Relaxed surfaces of Zn2GeSiN4 (I-4)

Miller indices refer to the conventional cell with roughly a = 4.5 Å, c = 8.5 Å. A slab's termination, or an adsorbate's site, needn't be the most stable one. Unless it was free, the lattice is the bulk crystal's, which may come from another functional.

A (110) slab (4 Ge, 16 N, 4 Si and 8 Zn atoms), relaxed in r2SCAN with the first 16 atoms held:
32
Lattice="5.3135 0 0 -1.5092 5.0946 0 0 0 25.3474" pbc="T T F"
N 2.684 1.746 10.149
Si 2.657 0 10.255
Zn -0.755 2.547 10.255
N -0.519 4.572 10.362
N 2.03 4.568 11.671
Ge 0 0 11.845
Zn 1.902 2.547 11.845
N 0.001 1.85 12.019
N -0.727 4.293 13.328
Zn 2.657 0 13.434
Si -0.755 2.547 13.434
N 2.893 2.025 13.541
N 0.128 2.021 14.85
Zn 0 0 15.024
Ge 1.902 2.547 15.024
N 1.903 4.398 15.198
N -0.652 4.317 6.892
Zn 2.489 0.131 7.18
N 2.921 2.026 7.195
Si 4.425 2.762 7.338
N 0.159 1.978 8.454
Ge 1.908 2.565 8.646
Zn 3.794 5.087 8.576
N 1.917 4.403 8.842
N 2.697 1.75 16.513
Si 2.677 0.009 16.638
Zn 4.546 2.561 16.68
N -0.493 4.545 16.759
Ge 5.199 0.233 17.995
N 2.065 4.573 18.02
Zn 1.754 2.663 18.093
N 0.052 1.908 18.456

A (110) slab (8 Ge, 32 N, 8 Si and 16 Zn atoms), relaxed in r2SCAN:
64
Lattice="6.3583 0 0 0 8.515 0 0 0 26.6566" pbc="T T F"
N 5.542 2.007 6.877
N 0.911 5.251 7.008
Zn 6.274 0.302 7.233
Ge 0.199 3.68 7.229
N 2.914 7.223 8.218
Si 1.522 6.247 8.355
N 0.119 7.417 8.535
Si 4.921 2.247 8.62
Zn 4.641 6.527 8.57
N 3.47 3.159 8.662
Zn 1.793 2.255 8.926
N 6.356 3.151 8.956
N 4.837 0.981 9.835
N 1.693 5.368 9.92
Zn 3.126 8.329 9.902
Ge 3.202 4.297 10.108
Ge 6.352 8.462 10.132
N 4.675 5.394 10.327
N 1.505 0.995 10.389
Zn 0.037 4.399 10.392
N 2.996 3.136 11.604
N 6.191 7.386 11.624
Zn 4.746 2.081 11.68
Zn 1.616 6.381 11.693
Si 1.593 2.09 11.785
Si 4.761 6.382 11.755
N 3.362 7.409 11.792
N 0.159 3.083 11.92
N 1.708 1.082 13.197
N 4.87 5.346 13.172
Zn 3.171 4.237 13.315
Zn 0.008 8.494 13.342
Ge 3.19 8.483 13.283
Ge 6.347 4.225 13.374
N 4.667 1.088 13.484
N 1.471 5.34 13.459
N 3.02 7.341 14.736
Si 4.776 2.125 14.902
N 6.176 3.151 14.865
Si 1.586 6.347 14.872
Zn 1.563 2.124 14.964
N 3.346 3.129 15.032
Zn 4.792 6.339 14.977
N 0.184 7.393 15.053
Zn 3.143 0.142 16.264
N 4.863 1.137 16.329
N 1.674 5.252 16.268
Ge 6.336 0.039 16.549
Ge 3.186 4.205 16.524
N 1.486 1.111 16.736
Zn 0.053 4.072 16.755
N 4.701 5.238 16.821
Zn 1.387 6.513 17.731
N 3.182 7.408 17.7
Si 4.616 6.504 18.037
N 6.067 7.417 17.994
Zn 4.896 2.27 18.086
N 3.06 3.16 18.121
Si 1.657 1.99 18.301
N 0.265 2.965 18.439
Zn 3.263 4.559 19.424
Ge 2.98 7.938 19.427
N 2.268 0.994 19.649
N 3.995 6.264 19.78

A (102) slab (7 Ge, 28 N, 7 Si and 14 Zn atoms), relaxed in r2SCAN with the first 24 atoms held:
56
Lattice="4.496 0 0 0 12.3839 0 0 0 23.4867" pbc="T T F"
N 3.174 7.578 10.104
N 3.42 10.84 10.061
N 3.57 1.316 10.17
Ge 0 2.927 10.167
Zn 0 6.023 10.167
Zn 0 9.119 10.167
Si 0 12.215 10.167
N 3.324 4.36 10.334
N 1.172 3.016 11.607
N 0.926 12.137 11.65
Zn 2.248 1.295 11.713
Si 2.248 4.391 11.713
N 1.322 5.875 11.716
Ge 2.248 7.487 11.713
Zn 2.248 10.583 11.713
N 1.076 8.92 11.88
N 3.174 4.313 13.195
N 3.42 7.575 13.153
Zn 0 2.759 13.259
Zn 0 5.855 13.259
Si 0 8.951 13.259
N 3.57 10.435 13.262
Ge 0 12.047 13.259
N 3.324 1.096 13.425
N 3.438 1.725 6.899
N 3.611 4.58 6.996
N 3.187 10.809 6.978
Zn 4.229 0.003 7.154
N 3.329 7.609 7.245
Zn 4.329 9.331 7.247
Si 4.266 3.055 7.313
Ge 4.315 6.158 7.357
Zn 2.233 1.414 8.507
N 1.219 6.262 8.505
Ge 2.272 10.774 8.537
N 0.961 3.05 8.554
Zn 2.238 4.554 8.601
Si 2.252 7.694 8.596
N 1.313 9.135 8.595
N 1.07 12.193 8.763
N 0.96 8.861 14.738
N 1.167 12.127 14.732
N 1.305 2.61 14.826
Ge 2.249 4.167 14.832
Zn 2.236 7.346 14.825
Si 2.272 1.11 14.883
Zn 2.255 10.463 14.896
N 1.149 5.678 14.982
Si 4.308 5.733 16.021
Zn 4.324 2.539 16.181
N 3.461 4.328 16.208
Ge 4.281 8.844 16.169
N 3.145 1.086 16.324
Zn 4.251 11.93 16.263
N 3.617 7.188 16.413
N 3.381 10.249 16.623

A (101) slab (3 Ge, 12 N, 3 Si and 6 Zn atoms), relaxed in r2SCAN with the first 8 atoms held:
24
Lattice="4.496 0 0 -2.248 4.8145 0 0 0 25.1756" pbc="T T F"
N 1.076 0.361 10.946
Ge 0 3.765 11.248
N -0.926 2.24 11.768
Si 0 0.833 12.242
N 1.172 4.311 12.583
Zn 2.248 2.715 13.236
N 0.926 1.235 13.671
Zn 0 4.598 14.23
N 1.068 2.5 6.972
Ge 2.049 1.175 7.521
N -0.866 4.377 7.832
Si 0.029 2.974 8.21
N 3.449 1.622 8.627
Zn 2.212 4.779 9.156
N 0.936 3.329 9.729
Zn 2.239 1.892 10.256
N -1.18 3.087 14.953
Ge -0.013 1.673 15.189
N 3.578 0.16 15.816
Si 2.286 3.569 16.291
N 1.201 2.199 16.573
Zn 2.097 0.515 17.088
N -1.391 3.971 17.761
Zn -0.046 2.707 17.941

A (112) slab (5 Ge, 20 N, 5 Si and 10 Zn atoms), relaxed in r2SCAN with the first 16 atoms held:
40
Lattice="5.3135 0 0 0 6.3583 0 0 0 26.5722" pbc="T T F"
N 0.727 1.696 11.96
N 3.41 6.184 12.065
N 3.283 3.353 12.235
N 0.519 4.663 12.239
Zn 1.509 0 12.762
Zn 4.166 1.59 12.762
Ge 1.509 3.179 12.762
Si 4.166 4.769 12.762
N 4.139 4.875 14.508
N 1.508 3.005 14.612
N 1.381 0.174 14.782
N 3.93 1.483 14.787
Ge 4.921 0 15.309
Si 2.264 1.59 15.309
Zn 4.921 3.179 15.309
Zn 2.264 4.769 15.309
N 2.018 6.22 6.979
N 1.863 3.367 7.183
N 4.374 4.66 7.156
Zn 2.381 1.574 7.581
Si 2.719 4.824 7.63
Zn 0.225 6.174 7.636
Ge 0.195 3.478 7.786
N 2.652 4.866 9.436
N 5.301 2.993 9.535
N 5.177 0.196 9.635
N 2.423 1.496 9.713
Ge 3.405 0.005 10.2
Si 0.772 1.581 10.216
Zn 3.392 3.183 10.204
Zn 0.798 4.815 10.25
N 4.843 6.219 17.116
N 2.279 1.706 17.19
N 4.733 3.208 17.186
Zn 0.373 1.574 17.547
N 1.747 4.676 17.461
Si 0.015 4.7 17.867
Ge 3.049 3.424 17.985
Zn 2.967 6.241 17.975
N 4.015 4.707 19.069

A (100) slab (10 Ge, 40 N, 10 Si and 20 Zn atoms), relaxed in r2SCAN:
80
Lattice="8.515 0 0 0 8.992 0 0 0 25.2761" pbc="T T F"
N 3.312 5.205 7.118
N 6.766 1.696 7.194
N 1.077 3.356 7.238
N 0.95 7.787 7.254
Ge 8.333 2.358 7.979
Ge 8.47 6.498 8.041
Zn 5.028 2.454 8.059
Si 2.146 4.355 8.062
Zn 6.682 0.101 8.236
Zn 3.929 6.568 8.219
Zn 6.721 4.831 8.285
Si 1.737 8.732 8.321
N 0.995 1.106 9.009
N 3.38 3.448 9.055
N 1.213 5.48 9.118
N 3.184 8.168 9.09
N 7.378 7.641 9.3
N 7.36 3.247 9.387
N 5.334 5.715 9.461
N 5.414 1.165 9.566
Zn 2.139 2.237 10.263
Ge 4.245 0.041 10.38
Ge 4.29 4.449 10.36
Zn 0.058 4.493 10.41
Zn 2.1 6.684 10.394
Si 6.357 6.779 10.408
Zn 8.462 8.978 10.411
Si 6.405 2.266 10.471
N 5.312 7.831 11.328
N 5.367 3.332 11.374
N 3.116 0.938 11.544
N 7.438 1.322 11.51
N 3.176 5.387 11.527
N 7.412 5.835 11.458
N 1.159 3.397 11.714
N 1.128 7.92 11.68
Si 2.131 0 12.638
Zn 6.359 0 12.638
Zn 4.225 2.258 12.644
Si 2.164 4.496 12.638
Zn 6.412 4.496 12.638
Ge 0.032 6.738 12.618
Zn 4.225 6.734 12.633
Ge 0.032 2.254 12.659
N 1.128 1.072 13.596
N 1.159 5.595 13.562
N 3.176 3.605 13.749
N 3.116 8.054 13.732
N 7.412 3.157 13.818
N 7.438 7.67 13.766
N 5.312 1.161 13.948
N 5.367 5.66 13.902
Si 6.405 6.726 14.805
Zn 8.462 0.014 14.865
Si 6.357 2.213 14.868
Zn 2.1 2.308 14.882
Zn 0.058 4.499 14.866
Ge 4.29 4.543 14.916
Ge 4.245 8.951 14.896
Zn 2.139 6.755 15.013
N 5.414 7.827 15.71
N 5.334 3.277 15.815
N 7.36 5.745 15.889
N 7.378 1.351 15.976
N 3.184 0.824 16.186
N 1.213 3.512 16.158
N 3.38 5.544 16.221
N 0.995 7.886 16.267
Si 1.737 0.26 16.955
Zn 6.721 4.161 16.991
Zn 6.682 8.891 17.04
Zn 3.929 2.424 17.057
Ge 8.47 2.493 17.235
Si 2.146 4.637 17.214
Zn 5.028 6.538 17.217
Ge 8.333 6.634 17.297
N 0.95 1.205 18.022
N 1.077 5.636 18.038
N 6.766 7.296 18.082
N 3.312 3.787 18.158
